Relaxed structures from a DFT study of the Sc vacancy on Al-terminated C15 Al2Sc(111)

They can include metastable forms and reference structures, such as a clean host or a free molecule. Learned potentials proposed many of the starting structures, and made any amorphous part.

A slab (Al44Sc15), relaxed in r2SCAN with the first 24 atoms held:
59
Lattice="-5.3436 9.2554 0 -10.6872 0 0 0 0 24" pbc="T T F"
Al -9.351 0.771 6.5
Al -6.679 0.771 6.5
Al -4.008 0.771 6.5
Al -1.336 0.771 6.5
Al -8.015 3.085 6.5
Al -2.672 3.085 6.5
Al -12.023 5.399 6.5
Al -9.351 5.399 6.5
Al -6.68 5.399 6.5
Al -4.008 5.399 6.5
Al -10.687 7.713 6.5
Al -5.344 7.713 6.5
Sc -10.687 3.085 8.136
Sc -5.344 3.085 8.136
Sc -13.359 7.713 8.136
Sc -8.015 7.713 8.136
Al -5.344 0 8.681
Al 0 0 8.681
Al -8.015 4.628 8.681
Al -2.672 4.628 8.681
Sc -8.015 1.543 9.227
Sc -2.672 1.543 9.227
Sc -10.687 6.17 9.227
Sc -5.344 6.17 9.227
Al -9.36 3.851 10.829
Al -6.67 3.851 10.829
Al -8.015 6.181 10.829
Al -10.684 1.541 10.879
Al -5.347 1.541 10.879
Al -12.022 3.859 10.879
Al -4.009 3.859 10.879
Al -13.359 6.167 10.887
Al -14.698 8.486 10.887
Al -12.02 8.486 10.887
Al -9.354 8.482 10.879
Al -6.677 8.482 10.879
Sc -2.672 1.542 12.448
Sc -8.015 1.62 12.47
Sc -10.62 6.131 12.47
Sc -5.411 6.131 12.47
Al -10.717 3.067 13.071
Al -5.313 3.067 13.071
Al -13.359 7.713 13.061
Al -8.015 7.747 13.071
Sc -5.341 0.001 13.739
Sc -0.003 0.001 13.739
Sc -2.672 4.624 13.738
Al -8.015 0.028 15.203
Al -2.672 0.02 15.233
Al -9.341 2.305 15.242
Al -6.689 2.305 15.243
Al -3.99 2.303 15.233
Al -1.354 2.303 15.233
Al -10.689 4.64 15.242
Al -5.342 4.64 15.242
Al -11.998 6.927 15.203
Al -9.363 6.936 15.242
Al -6.667 6.937 15.242
Al -4.032 6.927 15.203

A slab (Al44Sc15), relaxed in r2SCAN with the first 24 atoms held:
59
Lattice="-5.3436 9.2554 0 -10.6872 0 0 0 0 24" pbc="T T F"
Al -9.351 0.771 6.5
Al -6.679 0.771 6.5
Al -4.008 0.771 6.5
Al -1.336 0.771 6.5
Al -8.015 3.085 6.5
Al -2.672 3.085 6.5
Al -12.023 5.399 6.5
Al -9.351 5.399 6.5
Al -6.68 5.399 6.5
Al -4.008 5.399 6.5
Al -10.687 7.713 6.5
Al -5.344 7.713 6.5
Sc -10.687 3.085 8.136
Sc -5.344 3.085 8.136
Sc -13.359 7.713 8.136
Sc -8.015 7.713 8.136
Al -5.344 0 8.681
Al 0 0 8.681
Al -8.015 4.628 8.681
Al -2.672 4.628 8.681
Sc -8.015 1.543 9.227
Sc -2.672 1.543 9.227
Sc -10.687 6.17 9.227
Sc -5.344 6.17 9.227
Al -9.356 3.857 10.835
Al -6.676 3.852 10.833
Al -8.011 6.183 10.832
Al -10.681 1.542 10.88
Al -5.355 1.538 10.874
Al -12.022 3.87 10.873
Al -4.014 3.863 10.863
Al -13.361 6.168 10.873
Al -14.699 8.483 10.873
Al -12.021 8.478 10.885
Al -9.351 8.474 10.908
Al -6.672 8.47 10.891
Sc -2.679 1.549 12.421
Sc -8.034 1.615 12.456
Sc -10.592 6.126 12.475
Sc -5.444 6.127 12.499
Al -5.321 3.07 13.04
Al -13.389 7.71 13.041
Al -10.735 3.086 13.065
Al -7.973 7.726 13.134
Sc -5.376 0.011 13.688
Sc -10.692 0.059 13.66
Sc -2.673 4.618 13.715
Al -8.014 4.52 13.768
Al -5.451 4.703 15.137
Al -4.088 6.942 15.139
Al -8.059 0.014 15.199
Al -2.714 0.011 15.243
Al -9.355 2.288 15.213
Al -6.733 2.331 15.233
Al -4.022 2.33 15.188
Al -1.377 2.293 15.225
Al -12.04 6.921 15.164
Al -10.672 4.666 15.261
Al -9.389 6.966 15.253

A slab (Al44Sc15), relaxed in r2SCAN with the first 24 atoms held:
59
Lattice="-5.3436 9.2554 0 -10.6872 0 0 0 0 24" pbc="T T F"
Al -9.351 0.771 6.5
Al -6.679 0.771 6.5
Al -4.008 0.771 6.5
Al -1.336 0.771 6.5
Al -8.015 3.085 6.5
Al -2.672 3.085 6.5
Al -12.023 5.399 6.5
Al -9.351 5.399 6.5
Al -6.68 5.399 6.5
Al -4.008 5.399 6.5
Al -10.687 7.713 6.5
Al -5.344 7.713 6.5
Sc -10.687 3.085 8.136
Sc -5.344 3.085 8.136
Sc -13.359 7.713 8.136
Sc -8.015 7.713 8.136
Al -5.344 0 8.681
Al 0 0 8.681
Al -8.015 4.628 8.681
Al -2.672 4.628 8.681
Sc -8.015 1.543 9.227
Sc -2.672 1.543 9.227
Sc -10.687 6.17 9.227
Sc -5.344 6.17 9.227
Al -9.354 3.857 10.839
Al -6.676 3.857 10.839
Al -10.673 1.541 10.863
Al -5.357 1.541 10.863
Al -12.018 3.862 10.867
Al -4.013 3.862 10.867
Al -13.359 6.163 10.875
Al -8.015 6.192 10.869
Al -14.699 8.479 10.884
Al -12.019 8.479 10.884
Al -9.351 8.483 10.892
Al -6.68 8.483 10.892
Sc -2.672 1.546 12.422
Sc -8.015 1.624 12.48
Sc -10.612 6.135 12.466
Sc -5.419 6.134 12.466
Al -10.721 3.042 13.045
Al -5.309 3.041 13.045
Al -13.359 7.67 13.058
Al -8.015 7.899 13.18
Sc -2.672 4.619 13.711
Sc -15.986 9.22 13.654
Sc -10.732 9.219 13.654
Al -8.016 4.533 13.846
Al -3.981 2.177 15.129
Al -1.361 2.179 15.13
Al -9.365 2.235 15.235
Al -6.665 2.235 15.236
Al -10.717 4.574 15.215
Al -5.314 4.573 15.215
Al -9.317 6.797 15.218
Al -6.715 6.795 15.218
Al -11.97 6.892 15.203
Al -4.061 6.892 15.204
Al -13.359 9.237 15.181
